Relaxed surfaces of Hf5Ge3 (P63/mcm)

Miller indices refer to the conventional cell with roughly a = 7.9 Å, c = 5.5 Å. A slab's termination, or an adsorbate's site, needn't be the most stable one. Unless it was free, the lattice is the bulk crystal's, which may come from another functional.

A (0001) slab with Ge3Hf3 beyond the crystal's formula (Ge12Hf18), relaxed in r2SCAN:
30
Lattice="7.9596 0 0 -3.9798 6.8932 0 0 0 23.2951" pbc="T T F"
Ge 4.894 0 7.456
Ge 1.533 2.655 7.456
Ge -2.447 4.238 7.456
Hf 1.97 0 7.707
Hf -0.985 1.706 7.707
Hf 2.995 5.187 7.707
Hf 3.98 2.298 8.685
Hf 0 4.595 8.685
Ge 3.133 0 10.253
Hf 5.96 0 10.327
Hf 1 1.731 10.327
Ge -1.566 2.713 10.253
Ge 2.414 4.18 10.253
Hf -2.98 5.162 10.327
Hf 3.98 2.298 11.648
Hf 0 4.595 11.648
Hf 1.999 0 12.968
Ge 4.827 0 13.042
Hf -1 1.731 12.968
Ge 1.566 2.713 13.042
Ge -2.414 4.18 13.042
Hf 2.98 5.162 12.968
Hf 3.98 2.298 14.61
Hf 0 4.595 14.61
Hf 5.989 0 15.588
Hf 0.985 1.706 15.588
Hf -2.995 5.187 15.588
Ge 3.066 0 15.839
Ge -1.533 2.655 15.839
Ge 2.447 4.238 15.839

A (0001) slab with Ge3Hf3 beyond the crystal's formula (Ge24Hf38), relaxed in r2SCAN:
62
Lattice="7.9596 0 0 0 13.7865 0 0 0 26.0602" pbc="T T F"
Hf 3.986 11.48 7.599
Ge 5.541 9.584 8.735
Ge 1.563 11.083 8.726
Ge 5.516 4.233 8.83
Ge 0.912 6.901 8.833
Ge 4.834 13.779 8.751
Ge 1.542 2.668 8.856
Hf 6.995 1.662 9.082
Hf 3.001 5.204 9.091
Hf 5.951 6.89 9.06
Hf 3.013 8.59 9.102
Hf 6.988 12.103 9.081
Hf 1.929 13.78 9.113
Hf 7.955 4.603 10.048
Hf 0.001 9.197 10.05
Hf 3.989 2.294 10.056
Hf 3.981 11.479 10.28
Ge 6.399 2.719 11.626
Ge 2.412 4.182 11.63
Ge 7.113 6.9 11.615
Ge 6.425 11.074 11.644
Ge 3.114 0.018 11.66
Hf 5.959 0.004 11.668
Hf 0.992 1.743 11.712
Hf 4.977 5.172 11.692
Hf 1.966 6.878 11.717
Hf 4.983 8.625 11.675
Ge 2.398 9.571 11.655
Hf 1.014 12.045 11.687
Hf 3.982 2.31 13.02
Hf 0.002 4.605 13.017
Hf 7.958 9.181 13.043
Hf 3.977 11.477 13.04
Hf 5.994 6.908 14.344
Hf 6.968 12.044 14.348
Hf 6.946 1.742 14.373
Ge 1.534 2.713 14.416
Ge 5.562 4.216 14.406
Hf 2.977 5.161 14.385
Ge 0.847 6.887 14.445
Hf 2.983 8.615 14.368
Ge 5.548 9.604 14.43
Ge 1.561 11.067 14.435
Hf 2.001 13.783 14.392
Ge 4.846 13.769 14.4
Hf 3.978 2.307 15.78
Hf 7.958 4.59 16.01
Hf 0.005 9.183 16.012
Hf 3.971 11.492 16.004
Hf 6.031 0.007 16.947
Hf 0.972 1.684 16.979
Hf 4.947 5.196 16.958
Hf 2.009 6.897 17
Hf 4.958 8.582 16.969
Hf 0.965 12.125 16.978
Ge 7.047 6.886 17.228
Ge 2.444 9.553 17.23
Ge 6.418 11.119 17.204
Ge 3.125 0.007 17.309
Ge 6.397 2.704 17.335
Ge 2.418 4.202 17.325
Hf 3.974 2.307 18.461

A (0001) slab with Ge6Hf4 beyond the crystal's formula (Ge30Hf44), relaxed in r2SCAN:
74
Lattice="7.9596 0 0 0 13.7865 0 0 0 26.0602" pbc="T T F"
Ge 2.464 4.272 7.435
Ge 6.526 11.308 7.441
Ge 3.112 0 7.508
Ge 6.437 2.678 7.473
Ge 7.086 6.855 7.569
Ge 2.353 9.591 7.608
Hf 5.959 0.056 7.699
Hf 0.985 1.682 7.736
Hf 1.893 6.908 7.718
Hf 1.066 12.054 7.659
Hf 5.014 5.142 7.757
Hf 4.083 11.407 8.645
Hf 3.972 2.338 8.714
Hf 0.035 4.554 8.721
Hf 7.78 9.223 8.651
Ge 1.559 11.045 10.226
Hf 6.963 1.716 10.325
Ge 1.57 2.69 10.29
Ge 5.552 4.177 10.301
Hf 2.988 5.191 10.297
Ge 0.82 6.898 10.28
Hf 5.94 6.889 10.309
Hf 2.971 8.593 10.282
Ge 5.528 9.593 10.281
Hf 6.995 12.09 10.313
Hf 2 13.758 10.316
Ge 4.837 13.767 10.256
Hf 3.988 2.283 11.634
Hf 0.013 4.6 11.635
Hf 7.956 9.193 11.618
Hf 3.953 11.483 11.612
Hf 1.008 1.724 13.03
Ge 6.418 2.687 13.03
Ge 2.438 4.192 13.03
Hf 4.98 5.154 13.03
Hf 2.001 6.888 13.03
Ge 7.077 6.895 13.03
Hf 4.969 8.622 13.03
Ge 2.416 9.58 13.03
Ge 6.378 11.08 13.03
Hf 0.978 12.07 13.03
Ge 3.113 13.776 13.03
Hf 5.964 13.779 13.03
Hf 3.988 2.283 14.426
Hf 0.013 4.6 14.425
Hf 7.956 9.193 14.443
Hf 3.953 11.483 14.448
Hf 6.963 1.716 15.735
Hf 6.995 12.09 15.747
Hf 2 13.758 15.744
Ge 1.57 2.69 15.77
Ge 5.552 4.177 15.759
Hf 2.988 5.191 15.763
Ge 0.82 6.898 15.78
Hf 5.94 6.889 15.751
Hf 2.971 8.593 15.778
Ge 5.528 9.593 15.779
Ge 1.559 11.045 15.834
Ge 4.837 13.767 15.804
Hf 3.972 2.338 17.347
Hf 0.035 4.554 17.339
Hf 7.78 9.223 17.41
Hf 4.083 11.407 17.415
Hf 0.985 1.682 18.324
Hf 5.014 5.142 18.304
Hf 1.893 6.908 18.342
Hf 5.959 0.056 18.361
Hf 1.066 12.054 18.402
Ge 7.086 6.855 18.492
Ge 2.353 9.591 18.453
Ge 3.112 0 18.553
Ge 6.437 2.678 18.587
Ge 2.464 4.272 18.625
Ge 6.526 11.308 18.619

A (0001) slab with Ge5Hf beyond the crystal's formula (Ge14Hf16), relaxed in r2SCAN:
30
Lattice="7.9596 0 0 -3.9798 6.8932 0 0 0 23.2951" pbc="T T F"
Ge 5.301 0 7.341
Ge 1.661 2.936 7.617
Ge 5.64 3.957 7.617
Hf -0.706 1.685 7.736
Hf 3.274 5.208 7.736
Ge 1.665 0 7.853
Hf 3.997 1.979 8.599
Hf 0.017 4.914 8.599
Ge 6.37 2.726 10.167
Ge 2.39 4.168 10.167
Hf 5.99 0 10.275
Ge 3.154 0 10.436
Hf 0.993 1.737 10.384
Hf 4.972 5.156 10.384
Hf 3.98 2.362 11.648
Hf 0 4.531 11.648
Ge 4.805 0 12.859
Hf -0.993 1.737 12.911
Hf 2.987 5.156 12.911
Hf 1.969 0 13.02
Ge 1.589 2.726 13.128
Ge -2.39 4.168 13.128
Hf 3.963 1.979 14.696
Hf -0.017 4.914 14.696
Ge 6.294 0 15.442
Hf 0.706 1.685 15.559
Hf 4.686 5.208 15.559
Ge -1.661 2.936 15.678
Ge 2.319 3.957 15.678
Ge 2.658 0 15.954
